Relaxed structures from a DFT study of CH3C(CH2)(CH3)NH2 adsorbed on Ir(111)

They can include metastable forms and reference structures, such as a clean host or a free molecule. Learned potentials proposed many of the starting structures, and made any amorphous part.

A slab (C4H10Ir96N), relaxed in rev-vdW-DF2 with the first 64 atoms held:
111
Lattice="10.9144 0 0 -5.4572 9.4522 0 0 0 30" pbc="T T F"
Ir 1.364 0.788 6
Ir 4.093 0.788 6
Ir 6.822 0.788 6
Ir 9.55 0.788 6
Ir 0 3.151 6
Ir 2.729 3.151 6
Ir 5.457 3.151 6
Ir 8.186 3.151 6
Ir -1.364 5.514 6
Ir 1.364 5.514 6
Ir 4.093 5.514 6
Ir 6.822 5.514 6
Ir -2.729 7.877 6
Ir 0 7.877 6
Ir 2.729 7.877 6
Ir 5.457 7.877 6
Ir 0 0 8.228
Ir 2.729 0 8.228
Ir 5.457 0 8.228
Ir 8.186 0 8.228
Ir -1.364 2.363 8.228
Ir 1.364 2.363 8.228
Ir 4.093 2.363 8.228
Ir 6.822 2.363 8.228
Ir -2.729 4.726 8.228
Ir 0 4.726 8.228
Ir 2.729 4.726 8.228
Ir 5.457 4.726 8.228
Ir -4.093 7.089 8.228
Ir -1.364 7.089 8.228
Ir 1.364 7.089 8.228
Ir 4.093 7.089 8.228
Ir 0 1.575 10.456
Ir 2.729 1.575 10.456
Ir 5.457 1.575 10.456
Ir 8.186 1.575 10.456
Ir -1.364 3.938 10.456
Ir 1.364 3.938 10.456
Ir 4.093 3.938 10.456
Ir 6.822 3.938 10.456
Ir -2.729 6.301 10.456
Ir 0 6.301 10.456
Ir 2.729 6.301 10.456
Ir 5.457 6.301 10.456
Ir -4.093 8.665 10.456
Ir -1.364 8.665 10.456
Ir 1.364 8.665 10.456
Ir 4.093 8.665 10.456
Ir 1.364 0.788 12.684
Ir 4.093 0.788 12.684
Ir 6.822 0.788 12.684
Ir 9.55 0.788 12.684
Ir 0 3.151 12.684
Ir 2.729 3.151 12.684
Ir 5.457 3.151 12.684
Ir 8.186 3.151 12.684
Ir -1.364 5.514 12.684
Ir 1.364 5.514 12.684
Ir 4.093 5.514 12.684
Ir 6.822 5.514 12.684
Ir -2.729 7.877 12.684
Ir 0 7.877 12.684
Ir 2.729 7.877 12.684
Ir 5.457 7.877 12.684
Ir 0.007 0 14.899
Ir 5.452 -0.001 14.932
Ir 8.182 0 14.901
Ir 4.106 2.35 14.917
Ir 6.811 2.35 14.93
Ir 1.372 2.358 14.899
Ir 9.548 2.363 14.894
Ir -2.724 4.726 14.897
Ir 0 4.73 14.899
Ir 2.73 4.722 14.894
Ir 5.462 4.718 14.898
Ir -4.083 7.09 14.897
Ir -1.358 7.103 14.918
Ir 1.363 7.092 14.898
Ir 4.098 7.087 14.898
Ir -2.707 9.445 14.918
Ir 0.007 1.573 17.081
Ir 2.703 1.588 17.068
Ir 8.222 1.573 17.079
Ir -1.356 3.935 17.08
Ir 1.371 3.937 17.082
Ir 6.837 3.95 17.084
Ir 4.096 3.955 17.077
Ir -2.728 6.291 17.078
Ir 0.017 6.281 17.078
Ir 2.744 6.289 17.079
Ir 5.47 6.294 17.082
Ir 1.404 8.637 17.073
Ir -4.1 8.654 17.074
Ir 4.111 8.658 17.081
Ir 5.473 1.571 17.163
Ir -1.358 8.654 17.208
N 5.3 1.54 19.301
H 1.38 8.65 19.274
C -1.425 8.829 19.329
H 4.503 2.169 19.467
H -2.435 9.207 19.559
H 6.13 2.017 19.676
H -1.363 7.809 19.74
C 5.069 0.249 20.055
C 0.948 8.995 20.241
H 7.156 0.197 20.713
H 0.816 8.097 20.86
H 3.574 1.204 21.333
C 4.514 0.638 21.437
H 5.235 1.248 22.003
H -1.159 9.185 22.022

A slab (C4H10Ir96N), relaxed in rev-vdW-DF2 with the first 64 atoms held:
111
Lattice="10.9144 0 0 -5.4572 9.4522 0 0 0 30" pbc="T T F"
Ir 1.364 0.788 6
Ir 4.093 0.788 6
Ir 6.822 0.788 6
Ir 9.55 0.788 6
Ir 0 3.151 6
Ir 2.729 3.151 6
Ir 5.457 3.151 6
Ir 8.186 3.151 6
Ir -1.364 5.514 6
Ir 1.364 5.514 6
Ir 4.093 5.514 6
Ir 6.822 5.514 6
Ir -2.729 7.877 6
Ir 0 7.877 6
Ir 2.729 7.877 6
Ir 5.457 7.877 6
Ir 0 0 8.228
Ir 2.729 0 8.228
Ir 5.457 0 8.228
Ir 8.186 0 8.228
Ir -1.364 2.363 8.228
Ir 1.364 2.363 8.228
Ir 4.093 2.363 8.228
Ir 6.822 2.363 8.228
Ir -2.729 4.726 8.228
Ir 0 4.726 8.228
Ir 2.729 4.726 8.228
Ir 5.457 4.726 8.228
Ir -4.093 7.089 8.228
Ir -1.364 7.089 8.228
Ir 1.364 7.089 8.228
Ir 4.093 7.089 8.228
Ir 0 1.575 10.456
Ir 2.729 1.575 10.456
Ir 5.457 1.575 10.456
Ir 8.186 1.575 10.456
Ir -1.364 3.938 10.456
Ir 1.364 3.938 10.456
Ir 4.093 3.938 10.456
Ir 6.822 3.938 10.456
Ir -2.729 6.301 10.456
Ir 0 6.301 10.456
Ir 2.729 6.301 10.456
Ir 5.457 6.301 10.456
Ir -4.093 8.665 10.456
Ir -1.364 8.665 10.456
Ir 1.364 8.665 10.456
Ir 4.093 8.665 10.456
Ir 1.364 0.788 12.684
Ir 4.093 0.788 12.684
Ir 6.822 0.788 12.684
Ir 9.55 0.788 12.684
Ir 0 3.151 12.684
Ir 2.729 3.151 12.684
Ir 5.457 3.151 12.684
Ir 8.186 3.151 12.684
Ir -1.364 5.514 12.684
Ir 1.364 5.514 12.684
Ir 4.093 5.514 12.684
Ir 6.822 5.514 12.684
Ir -2.729 7.877 12.684
Ir 0 7.877 12.684
Ir 2.729 7.877 12.684
Ir 5.457 7.877 12.684
Ir -1.359 2.357 14.898
Ir 1.367 2.361 14.891
Ir 4.1 2.357 14.901
Ir 6.828 2.354 14.897
Ir -2.718 4.723 14.896
Ir 0.009 4.738 14.927
Ir 2.729 4.727 14.897
Ir 5.463 4.721 14.899
Ir -4.086 7.086 14.897
Ir -1.344 7.079 14.919
Ir 1.367 7.095 14.941
Ir 4.093 7.089 14.89
Ir -2.714 9.445 14.904
Ir 0.018 9.44 14.914
Ir 2.722 9.439 14.916
Ir 5.457 9.45 14.896
Ir 0.012 1.568 17.079
Ir 2.734 1.573 17.079
Ir 5.471 1.582 17.079
Ir 8.198 1.578 17.08
Ir -1.365 3.916 17.085
Ir 1.391 3.911 17.077
Ir 4.109 3.926 17.084
Ir 6.837 3.929 17.08
Ir -2.74 6.285 17.078
Ir 2.782 6.271 17.07
Ir 5.472 6.294 17.081
Ir -4.087 8.658 17.079
Ir -1.377 8.677 17.07
Ir 4.122 8.655 17.072
Ir 0.005 6.295 17.165
Ir 1.377 8.661 17.215
N 0.176 6.315 19.301
C 1.459 8.467 19.333
H -1.352 8.659 19.278
H 0.971 5.681 19.467
H 2.464 8.073 19.558
H 6.871 0.034 19.75
H -0.657 5.841 19.675
C 0.414 7.604 20.058
C -0.918 8.317 20.244
H -1.669 7.668 20.723
H -0.779 9.218 20.859
H 1.901 6.638 21.338
C 0.965 7.209 21.44
H 0.238 6.601 22.002
H 1.182 8.111 22.029
